Relaxed structures from a DFT study of atomic H adsorbed on Ir(111) precovered with 2.5 (MeCp) per nm²

They can include metastable forms and reference structures, such as a clean host or a free molecule. Learned potentials proposed many of the starting structures, and made any amorphous part.

A slab (C24H28Ir150), relaxed in rev-vdW-DF2 with the first 100 atoms held:
202
Lattice="13.643 0 0 -6.8215 11.8152 0 0 0 27.5" pbc="T T F"
Ir 1.364 0.788 6
Ir 4.093 0.788 6
Ir 6.821 0.788 6
Ir 9.55 0.788 6
Ir 12.279 0.788 6
Ir 0 3.151 6
Ir 2.729 3.151 6
Ir 5.457 3.151 6
Ir 8.186 3.151 6
Ir 10.914 3.151 6
Ir -1.364 5.514 6
Ir 1.364 5.514 6
Ir 4.093 5.514 6
Ir 6.822 5.514 6
Ir 9.55 5.514 6
Ir -2.729 7.877 6
Ir 0 7.877 6
Ir 2.729 7.877 6
Ir 5.457 7.877 6
Ir 8.186 7.877 6
Ir -4.093 10.24 6
Ir -1.364 10.24 6
Ir 1.364 10.24 6
Ir 4.093 10.24 6
Ir 6.822 10.24 6
Ir 0 0 8.228
Ir 2.729 0 8.228
Ir 5.457 0 8.228
Ir 8.186 0 8.228
Ir 10.914 0 8.228
Ir -1.364 2.363 8.228
Ir 1.364 2.363 8.228
Ir 4.093 2.363 8.228
Ir 6.822 2.363 8.228
Ir 9.55 2.363 8.228
Ir -2.729 4.726 8.228
Ir 0 4.726 8.228
Ir 2.729 4.726 8.228
Ir 5.457 4.726 8.228
Ir 8.186 4.726 8.228
Ir -4.093 7.089 8.228
Ir -1.364 7.089 8.228
Ir 1.364 7.089 8.228
Ir 4.093 7.089 8.228
Ir 6.821 7.089 8.228
Ir -5.457 9.452 8.228
Ir -2.729 9.452 8.228
Ir 0 9.452 8.228
Ir 2.729 9.452 8.228
Ir 5.457 9.452 8.228
Ir 0 1.575 10.456
Ir 2.729 1.575 10.456
Ir 5.457 1.575 10.456
Ir 8.186 1.575 10.456
Ir 10.914 1.575 10.456
Ir -1.364 3.938 10.456
Ir 1.364 3.938 10.456
Ir 4.093 3.938 10.456
Ir 6.822 3.938 10.456
Ir 9.55 3.938 10.456
Ir -2.729 6.301 10.456
Ir 0 6.301 10.456
Ir 2.729 6.301 10.456
Ir 5.457 6.301 10.456
Ir 8.186 6.301 10.456
Ir -4.093 8.665 10.456
Ir -1.364 8.665 10.456
Ir 1.364 8.665 10.456
Ir 4.093 8.665 10.456
Ir 6.821 8.665 10.456
Ir -5.457 11.027 10.456
Ir -2.729 11.027 10.456
Ir 0 11.027 10.456
Ir 2.729 11.027 10.456
Ir 5.457 11.027 10.456
Ir 1.364 0.788 12.684
Ir 4.093 0.788 12.684
Ir 6.821 0.788 12.684
Ir 9.55 0.788 12.684
Ir 12.279 0.788 12.684
Ir 0 3.151 12.684
Ir 2.729 3.151 12.684
Ir 5.457 3.151 12.684
Ir 8.186 3.151 12.684
Ir 10.914 3.151 12.684
Ir -1.364 5.514 12.684
Ir 1.364 5.514 12.684
Ir 4.093 5.514 12.684
Ir 6.822 5.514 12.684
Ir 9.55 5.514 12.684
Ir -2.729 7.877 12.684
Ir 0 7.877 12.684
Ir 2.729 7.877 12.684
Ir 5.457 7.877 12.684
Ir 8.186 7.877 12.684
Ir -4.093 10.24 12.684
Ir -1.364 10.24 12.684
Ir 1.364 10.24 12.684
Ir 4.093 10.24 12.684
Ir 6.822 10.24 12.684
Ir 0.004 0.026 14.898
Ir 2.731 0.028 14.902
Ir 5.457 0.007 14.891
Ir 8.186 0.014 14.908
Ir 10.915 -0.001 14.872
Ir -1.35 2.358 14.908
Ir 1.365 2.366 14.91
Ir 4.09 2.358 14.925
Ir 6.821 2.365 14.907
Ir 9.53 2.357 14.904
Ir -2.733 4.739 14.913
Ir 0.011 4.733 14.914
Ir 2.72 4.738 14.929
Ir 5.463 4.727 14.925
Ir 8.166 4.714 14.901
Ir -4.077 7.076 14.897
Ir -1.365 7.089 14.908
Ir 1.376 7.073 14.925
Ir 4.085 7.09 14.909
Ir 6.812 7.08 14.889
Ir -2.707 9.443 14.907
Ir -0.013 9.445 14.918
Ir 2.742 9.433 14.911
Ir 5.442 9.446 14.9
Ir -5.457 9.454 14.895
Ir -1.403 3.917 17.032
Ir 4.092 3.942 17.026
Ir 9.555 3.942 17.041
Ir -4.13 8.682 17.039
Ir 1.36 8.694 17.035
Ir 6.853 8.687 17.044
Ir -5.454 10.998 17.037
Ir 10.913 1.548 17.056
Ir 5.455 1.552 17.128
Ir 1.352 3.94 17.128
Ir -0.017 6.292 17.127
Ir 5.486 6.316 17.118
Ir 8.175 6.315 17.053
Ir -2.725 11.032 17.054
Ir 0.003 11.009 17.055
Ir 2.746 11.042 17.056
Ir 5.443 11.039 17.058
Ir 8.22 1.544 17.31
Ir -0.049 1.558 17.309
Ir 2.731 1.552 17.282
Ir 6.834 3.95 17.282
Ir -2.768 6.289 17.268
Ir 2.722 6.317 17.308
Ir -1.371 8.699 17.308
Ir 4.105 8.719 17.291
C 5.935 1.831 19.181
C 1.348 3.389 19.181
C -0.553 6.521 19.179
C 5.051 6.597 19.172
C 2.075 1.107 19.319
C 7.308 1.252 19.282
C 0.161 2.486 19.282
C 2.527 2.471 19.261
C 6.145 3.313 19.26
C 7.555 3.597 19.319
C -1.95 5.992 19.257
C 3.659 6.057 19.273
C -2.877 7.091 19.301
C 2.727 7.152 19.331
C -0.705 8.007 19.282
C 4.89 8.077 19.257
C 0.578 1.108 19.367
C 8.297 2.297 19.369
C -2.098 8.37 19.356
C 3.498 8.435 19.364
H 5.694 8.712 19.638
H 7.471 0.251 19.69
H -0.786 2.836 19.701
H 3.477 2.801 19.682
H 5.391 3.974 19.687
H -2.162 5.006 19.675
H 3.453 5.082 19.716
H -3.878 7.032 19.734
H 0.079 8.635 19.71
H 2.644 0.295 19.778
H 5.165 1.389 19.829
H 10.316 2.912 19.847
H 1.355 4.273 19.832
H 7.978 4.495 19.777
H 0.177 6.034 19.837
H 5.828 6.148 19.806
H 1.763 7.09 19.832
H 2.011 9.94 19.843
H -3.636 9.802 19.87
H 6.953 10.863 19.859
H 12.407 0.171 20.064
H 10.002 1.175 20.072
H -1.969 10.412 20.05
H 3.693 10.453 20.098
C 13.495 0.065 20.174
C 9.563 2.178 20.174
C -2.612 9.528 20.17
C 3.004 9.6 20.179
H 0.111 0.182 21.243
H 9.34 2.359 21.242
H -2.629 9.247 21.24
H 2.932 9.306 21.243
